Relaxed structures from a DFT study of these cases:
- N on O's site near the interface of amorphous Al2O3 on amorphous InGaZnO4
- N on O's site with added H near the interface of amorphous Al2O3 on amorphous InGaZnO4

They can include metastable forms and reference structures, such as a clean host or a free molecule. Learned potentials proposed many of the starting structures, and made any amorphous part.

A periodic cell (Al52Ga20In20NO157Zn20, charge +3, net moment 2 μB), relaxed in r2SCAN:
270
Lattice="11 0 0 0 11 0 0 0 25.6374" pbc="T T T"
Ga 8.301 3.708 0.318
O 7.563 9.466 0.278
O 0.248 9.907 0.265
In 2.573 3.943 0.508
Zn 6.893 0.229 0.665
Zn 3.52 0.535 0.656
O 5.676 7.2 0.694
Ga 5.698 5.296 1.04
O 8.963 5.301 1.068
In 10.931 6.119 1.084
In 3.542 7.479 1.14
In 9.402 9.064 1.089
O 5.852 3.198 1.173
O 1.371 7.71 1.162
O 3.852 5.353 1.379
O 9.108 2.633 1.624
O 3.102 2.176 1.662
Zn 0.015 2.889 1.68
O 3.307 9.887 1.695
O 0.41 0.948 1.78
Zn 1.442 9.636 1.837
O 0.928 4.522 2.161
O 5.847 0.23 2.419
O 9.71 7.492 2.544
Ga 5.789 2.077 2.554
O 8.825 10.502 2.607
O 6.425 5.541 2.815
Zn 8.5 5.754 2.924
Ga 10.391 0.284 3.14
O 4.285 7.736 3.128
Ga 2.88 2.039 3.454
Zn 8.877 2.835 3.517
In 4.29 9.909 3.529
O 0.454 9.714 3.557
O 7.152 2.092 3.805
O 4.631 2.689 3.893
Zn 4.975 4.696 3.879
Ga 1.38 4.88 3.947
O 1.198 6.743 3.856
Ga 10.83 7.938 3.942
In 6.107 7.316 4.109
O 1.569 2.986 4.238
In 7.42 10.93 4.222
O 9.371 4.52 4.252
O 3.017 0.485 4.456
Zn 3.016 7.109 4.538
O 10.08 1.404 4.567
O 3.226 5.13 4.593
O 5.998 9.399 4.64
O 7.95 6.902 4.933
Zn 1.659 10.181 5.039
O 3.07 8.9 5.254
Ga 5.874 2.502 5.452
O 6.209 4.324 5.458
Zn 0.177 2.862 5.612
O 8.672 10.085 5.729
O 10.601 8.047 5.768
O 0.855 4.798 5.893
In 8.247 4.965 5.915
O 5.054 6.793 5.931
O 6.92 1.133 6.049
In 2.824 4.095 6.422
In 9.834 0.536 6.647
Zn 3.016 0.987 6.603
O 4.314 2.488 6.579
In 8.547 8.171 6.581
In 4.603 8.621 6.703
O 0.789 10.603 6.731
Zn 0.149 6.299 6.752
O 1.643 2.435 7.1
O 9.828 2.648 7.086
O 4.507 10.681 7.122
Zn 5.642 5.409 7.233
O 9.289 6.249 7.34
Ga 0.434 8.894 7.299
O 1.522 7.473 7.601
O 6.759 8.768 7.611
In 6.689 10.927 7.675
O 7.385 4.404 7.782
O 4.023 4.551 8.119
O 8.607 0.453 8.393
O 9.964 8.859 8.423
In 8.137 2.602 8.544
Ga 4.456 2.702 8.527
O 6.117 1.924 8.704
In 0.295 3.064 8.702
O 3.99 8.61 8.821
Zn 8.447 5.54 9.011
Ga 4.184 10.444 8.975
O 3.381 1.107 9.051
O 5.856 6.23 9.091
Zn 2.241 7.435 9.341
O 0.057 1.114 9.446
O 9.498 3.901 9.641
In 6.257 8.2 9.609
O 5.905 10.439 9.73
Zn 1.762 0.678 10.013
O 1.626 3.999 9.987
Ga 4.633 5.251 10.047
Ga 9.936 7.928 10.039
O 8.24 7.106 10.193
In 9.493 0.21 10.426
O 4.485 3.39 10.385
O 0.442 6.956 10.385
N 2.003 9.689 10.485
Zn 6.107 1.374 10.583
O 3.256 6.437 10.602
O 8.033 1.72 10.655
Ga 2.802 3.17 11.203
O 9.755 9.345 11.269
O 2.71 9.405 11.48
In 1.011 5.376 11.628
O 5.628 8.502 11.641
O 2.244 1.507 11.682
In 9.196 3.059 11.694
O 5.477 5.784 11.893
Ga 4.317 7.239 11.921
Zn 7.49 6.367 11.972
O 5.362 1.053 12.299
O 0.031 3.585 12.335
Zn 5.588 10.197 12.422
O 10.138 0.933 12.476
O 8.189 4.673 12.477
O 2.747 4.402 12.552
Ga 0.92 1.28 12.923
Ga 9.796 8.977 13.086
O 8.266 7.829 13.168
Zn 4.407 4.757 13.371
O 3.34 7.592 13.377
Ga 2.159 9.07 13.424
O 0.472 8.257 13.515
O 0.294 5.661 13.638
Ga 6.037 1.971 13.719
O 7.886 2.178 13.751
O 1.564 10.776 13.841
O 5.926 3.783 13.99
Al 7.777 4.098 14.089
Al 0.029 3.988 14.153
O 6.413 10.117 14.204
O 0.724 2.325 14.39
Ga 7.126 8.448 14.422
O 9.46 9.932 14.63
Al 0.491 6.952 14.75
In 9.384 1.075 14.796
O 9.393 3.795 14.933
O 7.449 5.637 15.047
O 3.084 9.246 15.128
O 4.128 5.711 15.223
Al 3.663 7.537 15.283
O 5.677 7.597 15.326
O 5.375 1.444 15.398
O 1.986 6.776 15.609
Al 1.961 10.504 15.62
O 3.089 3.393 15.744
Al 5.802 5.705 15.825
O 10.127 7.282 15.827
Al 6.222 10.942 15.783
O 0.736 4.283 15.931
Al 2.477 5.053 16.008
Al 1.394 2.53 16.078
Al 8.556 6.479 16.205
O 7.996 8.314 16.202
Al 9.813 9.061 16.229
O 7.883 0.295 16.285
O 2.28 1.04 16.296
O 0.485 9.743 16.323
Al 4.59 2.757 16.398
O 10.496 1.87 16.557
Al 9.684 3.502 16.741
O 5.707 4.137 16.768
O 5.491 9.761 16.849
Al 6.361 8.181 17.045
O 8.881 5.093 17.25
O 7.992 2.796 17.305
O 3.969 7.669 17.314
O 6.712 6.384 17.384
Al 7.207 4.317 17.696
O 2.719 10.207 17.695
Al 7.883 1.138 17.84
O 2.508 5.231 17.789
O 4.299 1.966 17.928
Al 4.143 9.331 17.894
O 1.537 2.608 18.035
Al 0.999 9.626 18.03
Al 2.642 1.091 18.147
Al 2.715 6.877 18.343
O 10.092 9.117 18.362
O 10.309 3.515 18.507
O 1.346 7.979 18.5
Al 1.173 4.316 18.645
O 6.451 0.517 18.656
Al 10.872 1.791 18.651
O 0.842 0.208 18.82
O 9.304 0.829 18.811
O 0.123 5.751 18.844
O 6.734 8.48 18.759
Al 9.463 5.05 19.209
Al 7.203 6.773 19.226
Al 10.701 7.437 19.221
O 8.95 6.853 19.273
O 7.435 4.775 19.383
Al 5.105 1.529 19.485
Al 9.458 10.281 19.632
O 4.53 9.348 19.659
Al 6.356 9.967 19.831
O 3.33 0.911 19.881
O 3.416 6.748 19.957
O 1.874 4.248 20.341
O 0.449 1.914 20.436
O 5.913 6.399 20.39
O 5.976 2.813 20.462
O 7.985 10.152 20.513
Al 0.959 0.191 20.709
Al 6.121 4.629 20.837
Al 4.811 7.773 20.781
O 2.074 9.765 20.847
O 5.552 0.365 20.894
O 9.756 4.741 20.934
O 0.112 7.49 20.95
O 10.453 10.306 21.043
Al 3.746 10.506 20.959
Al 2.927 5.482 21.087
Al 1.281 3.002 21.477
O 6.175 8.795 21.479
O 4.354 4.579 21.666
Al 6.59 1.67 21.833
Al 0.031 5.807 21.812
Al 1.656 8.178 21.775
O 3.586 8.217 22.048
O 1.787 6.281 22.17
Al 7.578 9.618 22.154
O 8.258 2.346 22.254
O 7.183 4.859 22.321
Al 8.877 4.2 22.398
O 0.968 0.464 22.519
O 2.663 2.457 22.517
O 0.387 3.96 22.627
O 3.846 10.938 22.769
Al 4.117 3.365 22.939
Al 10.594 10.228 22.86
O 6.979 0.109 23.018
O 9.049 9.078 22.997
O 5.592 2.396 23.14
O 9.764 5.954 23.086
Al 2.433 0.846 23.31
O 0.758 8.853 23.279
Al 6.575 5.76 23.727
O 5.016 6.437 23.656
Al 4.131 7.906 23.678
Al 5.334 10.831 23.744
Al 9.259 7.466 23.777
Al 8.698 1.713 23.871
O 9.992 0.522 24.192
O 9.312 3.53 24.219
O 7.567 7.169 24.225
Al 0.103 3.901 24.332
O 5.355 9.13 24.268
O 4.048 3.468 24.708
O 2.827 8.069 24.825
O 2.112 0.505 24.968
Al 5.709 2.643 25.026
Al 1.038 8.403 25.021
O 6.684 4.595 25.104
O 5.189 0.8 25.248
O 7.499 1.94 25.19
O 1.017 5.131 25.179
O 10.26 7.663 25.236
Al 6.539 8.222 25.228
O 0.584 2.565 25.379
Al 0.413 0.736 25.521

A periodic cell (Al52Ga20In20NO157Zn20, charge +2, net moment 1 μB), relaxed in r2SCAN:
270
Lattice="11 0 0 0 11 0 0 0 25.6374" pbc="T T T"
Ga 8.295 3.746 0.308
O 7.559 9.466 0.255
O 0.26 9.91 0.257
In 2.566 3.943 0.479
Zn 6.91 0.243 0.625
Zn 3.521 0.532 0.643
O 5.685 7.197 0.707
Ga 5.678 5.286 1.047
O 8.947 5.329 1.107
In 10.925 6.128 1.127
In 3.532 7.481 1.105
In 9.403 9.068 1.066
O 5.822 3.201 1.156
O 1.358 7.71 1.16
O 3.829 5.362 1.337
O 3.09 2.196 1.621
O 9.11 2.652 1.581
Zn 0.015 2.896 1.649
O 3.339 9.812 1.574
O 0.426 0.963 1.755
Zn 1.466 9.639 1.838
O 0.917 4.508 2.198
O 5.845 0.242 2.357
Ga 5.79 2.088 2.546
O 8.84 10.544 2.523
O 9.711 7.53 2.562
O 6.382 5.501 2.83
Zn 8.49 5.787 2.969
Ga 10.409 0.279 3.105
O 4.222 7.701 3.115
Ga 2.851 2.02 3.411
In 4.302 9.87 3.438
Zn 8.865 2.847 3.472
O 0.475 9.731 3.561
O 7.164 2.079 3.772
O 4.606 2.656 3.891
Zn 4.959 4.662 3.925
O 1.148 6.737 3.879
Ga 1.371 4.87 3.98
Ga 10.828 7.984 3.967
O 2.989 0.368 4.147
In 6.045 7.282 4.096
In 7.386 10.913 4.111
O 1.627 2.979 4.326
O 9.37 4.496 4.272
O 10.105 1.437 4.503
Zn 2.967 7.11 4.536
O 6.02 9.355 4.518
O 3.215 5.138 4.623
O 7.925 6.824 4.853
Zn 1.732 10.247 5.054
O 3.056 8.875 5.278
Ga 5.737 2.419 5.486
O 6.155 4.231 5.503
O 8.717 10.039 5.53
Zn 0.148 2.9 5.644
O 10.578 8.082 5.81
O 6.76 0.995 5.947
O 0.845 4.807 5.914
In 8.218 4.911 5.919
O 5.087 6.782 5.96
In 2.806 4.011 6.424
In 8.467 8.156 6.436
In 9.787 0.534 6.475
O 4.205 2.344 6.64
O 0.796 10.637 6.721
Zn 0.121 6.312 6.761
In 4.491 8.555 6.788
Zn 2.804 0.892 7.137
O 9.802 2.6 7.076
O 1.559 2.439 7.181
Zn 5.63 5.366 7.255
O 9.239 6.299 7.323
Ga 0.408 8.939 7.345
O 4.381 10.591 7.296
O 1.468 7.497 7.642
O 6.771 8.735 7.564
In 6.536 10.897 7.642
O 7.409 4.362 7.779
O 4.029 4.496 8.101
O 8.537 0.413 8.175
In 8.138 2.555 8.537
Ga 4.438 2.656 8.588
O 10.058 9.036 8.623
O 6.11 1.874 8.724
In 0.283 2.958 8.813
O 3.987 8.481 8.861
Zn 8.484 5.489 9.017
O 5.921 6.157 9.107
O 3.296 1.008 9.165
Zn 2.287 7.354 9.342
Ga 4.179 10.312 9.262
O 0.134 1.002 9.557
In 6.375 8.129 9.596
O 9.479 3.817 9.655
O 6.024 10.342 9.711
O 1.618 4.009 9.988
In 9.462 10.936 10.029
Ga 4.694 5.22 10.111
Ga 9.997 7.901 10.128
O 8.321 7.061 10.198
Zn 1.722 0.378 10.346
O 4.476 3.366 10.392
O 0.512 6.959 10.408
Zn 6.225 1.234 10.592
O 8.157 1.519 10.573
O 3.318 6.415 10.614
Ga 2.785 3.168 11.196
O 3.709 9.861 11.157
O 9.772 9.355 11.315
N 2.367 9.793 11.373
In 1.02 5.368 11.649
O 5.887 8.363 11.676
O 2.199 1.572 11.771
In 9.176 2.876 11.771
O 5.49 5.733 11.906
Ga 4.406 7.262 11.895
Zn 7.514 6.345 12.008
O 5.393 1.028 12.265
O 10.958 3.652 12.331
O 8.145 4.587 12.424
Zn 5.476 10.116 12.405
O 2.747 4.418 12.53
O 10.103 1.038 12.754
Ga 0.909 1.366 13.038
Ga 9.802 9.005 13.127
O 8.329 7.78 13.219
O 3.373 7.681 13.296
Ga 2.139 9.192 13.256
Zn 4.379 4.773 13.374
O 0.484 8.305 13.512
Ga 5.979 1.979 13.69
O 0.365 5.696 13.676
O 7.822 2.188 13.755
O 1.462 10.831 13.908
O 5.878 3.785 14.01
Al 0.019 4.041 14.143
Al 7.745 4.082 14.066
O 6.379 10.108 14.177
O 0.94 2.549 14.384
Ga 7.143 8.466 14.4
Al 0.521 7.024 14.747
O 9.404 9.904 14.677
In 9.326 1.06 14.802
O 9.389 3.818 14.9
O 7.433 5.627 15.03
O 3.08 9.296 15.057
O 4.109 5.748 15.197
Al 3.658 7.592 15.193
O 5.676 7.612 15.301
O 5.324 1.445 15.375
O 2.002 6.829 15.621
Al 1.942 10.513 15.608
Al 6.185 10.948 15.744
O 3.079 3.449 15.807
Al 5.782 5.715 15.807
O 10.142 7.288 15.824
Al 2.46 5.105 16.029
Al 1.411 2.571 16.1
O 0.673 4.327 16.066
Al 8.568 6.481 16.151
O 7.988 8.292 16.21
O 7.834 0.32 16.268
O 2.27 1.052 16.305
Al 9.808 9.049 16.252
O 0.482 9.733 16.336
Al 4.584 2.774 16.392
O 10.51 1.887 16.5
Al 9.744 3.552 16.704
O 5.701 4.146 16.756
O 5.491 9.779 16.841
Al 6.336 8.176 17.027
O 8.883 5.122 17.233
O 8.008 2.82 17.276
O 3.988 7.698 17.318
O 6.675 6.38 17.382
Al 7.215 4.337 17.661
O 2.716 10.219 17.704
Al 7.871 1.168 17.816
O 2.513 5.27 17.807
O 4.302 1.974 17.924
Al 4.149 9.355 17.885
Al 1.002 9.635 18.031
Al 2.643 1.102 18.139
O 1.532 2.613 18.055
Al 2.728 6.916 18.337
O 10.077 9.118 18.361
O 10.3 3.523 18.502
O 1.341 7.992 18.515
Al 10.867 1.805 18.648
Al 1.154 4.342 18.608
O 6.455 0.536 18.658
O 6.721 8.49 18.745
O 0.825 0.212 18.825
O 9.298 0.839 18.78
O 0.102 5.766 18.842
Al 9.447 5.057 19.2
Al 7.191 6.781 19.201
Al 10.685 7.447 19.22
O 8.934 6.862 19.29
O 7.432 4.776 19.362
Al 5.105 1.54 19.478
Al 9.453 10.298 19.616
O 4.529 9.367 19.655
Al 6.355 9.981 19.814
O 3.326 0.924 19.877
O 3.42 6.771 19.954
O 1.856 4.268 20.323
O 0.432 1.921 20.44
O 5.915 6.407 20.382
O 5.975 2.822 20.459
O 7.981 10.165 20.503
Al 0.948 0.199 20.705
Al 6.122 4.638 20.815
Al 4.813 7.785 20.768
O 2.067 9.775 20.845
O 5.549 0.375 20.889
O 9.75 4.742 20.927
O 0.102 7.501 20.949
Al 3.741 10.516 20.947
O 10.44 10.316 21.037
Al 2.92 5.494 21.063
Al 1.275 3.021 21.458
O 6.173 8.801 21.475
O 4.348 4.589 21.642
Al 6.586 1.675 21.825
Al 0.027 5.813 21.797
Al 1.651 8.186 21.767
O 3.586 8.226 22.038
Al 7.576 9.625 22.14
O 1.785 6.29 22.156
O 8.257 2.35 22.25
O 7.176 4.864 22.311
Al 8.868 4.208 22.386
O 0.96 0.466 22.517
O 2.659 2.464 22.492
O 0.394 3.977 22.623
O 3.84 10.943 22.757
Al 4.115 3.373 22.913
Al 10.587 10.232 22.852
O 6.969 0.108 23.011
O 9.043 9.083 22.989
O 5.592 2.412 23.124
O 9.761 5.961 23.076
Al 2.429 0.857 23.293
O 0.746 8.855 23.273
Al 6.57 5.762 23.72
O 5.01 6.433 23.658
Al 4.119 7.898 23.664
Al 5.325 10.82 23.731
Al 9.253 7.471 23.768
Al 8.697 1.727 23.869
O 9.984 0.528 24.188
O 9.303 3.549 24.212
O 7.561 7.171 24.214
Al 0.093 3.92 24.323
O 5.336 9.122 24.267
O 4.043 3.478 24.679
O 2.8 8.033 24.793
O 2.115 0.521 24.951
Al 5.697 2.641 25.009
Al 1.025 8.397 25.015
O 6.688 4.607 25.104
O 5.181 0.805 25.221
O 7.489 1.95 25.176
O 0.988 5.14 25.203
O 10.25 7.662 25.232
Al 6.529 8.217 25.224
O 0.581 2.573 25.351
Al 0.418 0.739 25.504

A periodic cell (Al52Ga20In20NO157Zn20, charge +1), relaxed in r2SCAN:
270
Lattice="11 0 0 0 11 0 0 0 25.6374" pbc="T T T"
Ga 8.314 3.724 0.326
O 7.584 9.469 0.297
O 0.271 9.911 0.286
In 2.588 3.949 0.511
Zn 6.89 0.235 0.612
Zn 3.539 0.526 0.64
O 5.735 7.207 0.804
Ga 5.711 5.295 1.081
O 8.989 5.295 1.134
In 10.952 6.117 1.126
In 3.565 7.487 1.131
In 9.422 9.059 1.11
O 5.846 3.196 1.192
O 1.375 7.706 1.189
O 3.859 5.365 1.377
O 3.105 2.184 1.638
O 9.111 2.626 1.619
O 3.36 9.819 1.603
Zn 0.016 2.883 1.667
O 0.443 0.953 1.793
Zn 1.489 9.634 1.855
O 0.941 4.489 2.205
O 5.875 0.228 2.368
Ga 5.831 2.065 2.569
O 9.74 7.499 2.594
O 8.89 10.497 2.618
O 6.44 5.495 2.874
Zn 8.537 5.756 2.993
O 4.287 7.715 3.146
Ga 10.456 0.264 3.166
Ga 2.892 2.007 3.427
In 4.361 9.877 3.446
Zn 8.885 2.81 3.51
O 0.52 9.707 3.59
O 7.184 2.042 3.826
O 4.647 2.644 3.912
O 1.226 6.724 3.858
Zn 5.019 4.653 3.957
Ga 1.42 4.866 3.978
Ga 10.884 7.945 3.98
In 6.124 7.292 4.129
O 3.041 0.364 4.193
In 7.464 10.893 4.206
O 1.669 2.975 4.343
O 9.397 4.461 4.303
Zn 3.036 7.096 4.549
O 10.132 1.406 4.576
O 3.263 5.121 4.624
O 6.062 9.366 4.563
O 7.984 6.838 4.948
Zn 1.777 10.217 5.064
O 3.092 8.85 5.322
Ga 5.788 2.393 5.506
O 6.207 4.207 5.539
Zn 0.14 2.901 5.624
O 8.779 10.04 5.662
O 10.676 8.02 5.816
O 0.877 4.804 5.921
O 6.824 0.995 6.029
In 8.266 4.914 5.958
O 5.121 6.757 5.957
In 2.821 3.973 6.392
In 9.856 0.514 6.634
O 4.231 2.337 6.637
In 8.597 8.144 6.577
In 4.552 8.533 6.803
O 0.87 10.617 6.756
Zn 0.249 6.299 6.875
Zn 2.845 0.863 7.117
O 9.802 2.615 7.103
O 1.574 2.41 7.159
Zn 5.649 5.357 7.265
Ga 0.478 8.906 7.334
O 4.428 10.569 7.329
O 9.344 6.213 7.368
O 6.815 8.716 7.599
In 6.61 10.862 7.71
O 7.413 4.381 7.827
O 1.556 7.524 7.774
O 4.01 4.492 8.097
O 8.578 0.42 8.335
O 9.972 8.87 8.436
Ga 4.432 2.643 8.585
In 8.117 2.557 8.553
O 6.091 1.852 8.727
In 0.298 2.945 8.775
O 4.168 8.432 8.885
Zn 8.535 5.469 9.037
O 3.331 1.017 9.15
O 5.845 6.151 9.137
Ga 4.206 10.289 9.275
O 0.121 0.971 9.436
Zn 2.143 7.754 9.618
In 6.31 8.122 9.609
O 9.519 3.817 9.687
O 6.042 10.32 9.806
O 1.626 3.948 10.003
Ga 4.494 5.272 9.996
Ga 9.888 7.895 10.035
Zn 1.716 0.305 10.213
O 8.206 7.048 10.184
In 9.467 0.144 10.335
O 4.456 3.417 10.382
O 0.329 6.874 10.414
Zn 6.149 1.263 10.608
O 8.028 1.672 10.611
O 3.18 6.452 10.668
N 2.111 9.463 10.842
O 3.607 9.756 11.054
Ga 2.809 3.092 11.204
O 9.627 9.308 11.239
In 0.985 5.282 11.587
O 2.22 1.467 11.698
In 9.168 2.95 11.744
O 5.42 5.855 11.926
Ga 4.267 7.33 11.917
Zn 7.455 6.285 11.958
O 5.741 8.499 12.029
O 5.225 1.203 12.247
O 10.091 0.884 12.363
O 0.054 3.429 12.369
Zn 5.01 10.324 12.424
O 8.213 4.631 12.462
O 2.714 4.328 12.562
Ga 1.787 9.109 12.69
Ga 0.828 1.325 12.842
Ga 9.597 8.97 13.065
O 8.175 7.768 13.193
Zn 4.407 4.73 13.293
O 3.185 7.922 13.272
O 0.298 8.223 13.341
O 0.207 5.589 13.548
Ga 6.023 1.972 13.678
O 7.885 2.162 13.696
O 1.546 10.677 13.658
Ga 6.607 8.457 13.808
O 5.926 3.78 13.937
Al 7.748 4.1 14.081
O 6.286 10.248 14.059
Al 10.998 3.929 14.158
O 0.557 2.153 14.447
Al 0.432 6.941 14.578
O 9.486 9.998 14.578
In 9.406 1.121 14.817
O 9.358 3.76 14.935
O 7.398 5.631 15.017
O 4.077 5.732 15.086
Al 3.534 7.55 15.111
O 5.613 7.647 15.173
O 5.389 1.482 15.384
O 1.924 6.755 15.427
O 3.161 9.331 15.422
Al 1.806 10.476 15.398
O 3.058 3.357 15.731
O 10.12 7.28 15.68
Al 6.284 10.98 15.677
O 0.741 4.241 15.845
Al 5.739 5.782 15.775
Al 2.444 5.05 15.945
Al 1.367 2.477 16.112
Al 8.526 6.553 16.101
Al 9.771 9.039 16.119
O 7.904 0.369 16.246
O 2.192 0.919 16.284
O 8.074 8.332 16.293
O 0.455 9.726 16.311
Al 4.58 2.774 16.395
O 10.45 1.902 16.64
O 5.649 4.197 16.726
O 5.556 9.812 16.745
Al 9.63 3.541 16.764
Al 6.437 8.266 16.995
Al 3.899 9.378 17.037
O 8.861 5.172 17.193
O 3.946 7.625 17.171
O 7.943 2.87 17.302
O 6.636 6.438 17.328
Al 7.167 4.427 17.641
O 2.461 5.291 17.723
Al 7.876 1.201 17.815
O 4.257 1.983 17.92
O 1.529 2.624 18.019
Al 1.006 9.653 18.048
O 2.78 10.213 17.972
Al 2.624 1.058 18.192
Al 2.767 6.934 18.331
O 1.345 7.974 18.443
O 10.281 3.563 18.509
O 10.147 9.153 18.468
O 6.427 0.594 18.594
Al 1.177 4.353 18.645
Al 10.834 1.82 18.652
O 6.743 8.545 18.72
O 0.823 0.255 18.825
O 9.25 0.849 18.846
O 0.112 5.773 18.884
Al 9.434 5.103 19.211
Al 7.19 6.854 19.195
Al 10.706 7.481 19.219
O 7.423 4.84 19.339
O 8.941 6.895 19.279
Al 5.083 1.598 19.493
Al 6.3 10.074 19.674
Al 9.396 10.282 19.666
O 3.329 0.99 19.94
O 3.422 6.767 19.948
O 4.64 9.363 19.891
O 1.903 4.253 20.326
O 0.429 1.952 20.439
O 5.92 6.46 20.373
O 5.958 2.903 20.451
O 7.89 10.057 20.501
Al 0.917 0.217 20.722
Al 6.122 4.706 20.829
O 5.628 0.462 20.879
O 9.724 4.776 20.938
Al 4.849 7.846 20.865
O 2.036 9.787 20.869
Al 3.725 10.512 20.916
O 0.099 7.537 20.957
Al 2.92 5.526 21.078
O 10.38 10.39 21.085
Al 1.29 3.024 21.475
O 4.353 4.654 21.696
Al 6.584 1.73 21.821
Al 10.996 5.846 21.794
Al 1.652 8.19 21.794
O 6.169 8.615 21.884
O 3.53 8.145 22.103
O 1.74 6.267 22.158
Al 7.549 9.595 22.18
O 8.258 2.377 22.256
O 7.179 4.902 22.334
Al 8.873 4.225 22.412
O 0.966 0.49 22.531
O 2.673 2.487 22.528
O 0.359 3.953 22.623
O 3.867 10.937 22.741
Al 4.124 3.412 22.942
Al 10.58 10.245 22.882
O 6.999 0.129 23.047
O 9.051 9.094 23.024
O 5.61 2.464 23.136
O 9.759 5.977 23.097
Al 2.455 0.854 23.291
O 0.749 8.87 23.3
Al 4.146 7.913 23.709
Al 5.344 10.798 23.732
Al 6.585 5.783 23.763
O 5.017 6.437 23.821
Al 9.255 7.486 23.801
Al 8.673 1.7 23.865
O 9.987 0.531 24.21
O 9.306 3.544 24.235
Al 0.102 3.897 24.331
O 7.587 7.164 24.303
O 5.293 9.155 24.419
O 4.056 3.49 24.713
O 2.808 8.034 24.832
O 2.128 0.514 24.953
Al 5.711 2.658 25.025
Al 1.039 8.402 25.037
O 6.708 4.602 25.138
O 5.186 0.824 25.212
O 7.498 1.951 25.197
O 1.008 5.117 25.208
O 10.27 7.661 25.261
Al 6.535 8.219 25.278
O 0.582 2.56 25.379
Al 0.431 0.734 25.52
